Relaxed point defects in ScHf2Ti6N11 (P-1)

Each is one defect in a periodic cell, named by the atoms that it adds and removes. Nearby atoms may have rearranged, and its site needn't be the most stable one. Unless it was free, the lattice is the bulk crystal's, which may come from another functional.

One interstitial He atom (HeHf2N11ScTi6), relaxed in r2SCAN with the lattice free:
21
Lattice="5.316 0.0315 0.0247 -0.8556 5.2696 -0.0316 0.9296 0.1144 7.9451" pbc="T T T"
N 1.856 1.158 0.172
Hf 3.513 2.425 0.71
N -0.035 3.696 0.99
Ti 1.687 4.828 1.452
N 4.228 0.697 1.848
He 0.922 1.89 2.086
N 2.762 3.272 2.567
Ti 4.368 4.508 2.881
N 1.7 0.075 3.275
Ti 3.718 1.716 3.643
N 5.286 2.745 3.972
Ti 1.583 3.707 4.207
N 3.62 5.323 4.557
Ti 0.946 0.891 4.963
N 2.552 2.141 5.252
N 1.082 4.702 5.979
Ti 3.654 0.551 6.386
N 5.361 1.711 6.826
Hf 1.819 2.975 7.097
N 3.492 4.235 7.608
Sc 5.363 5.407 7.877
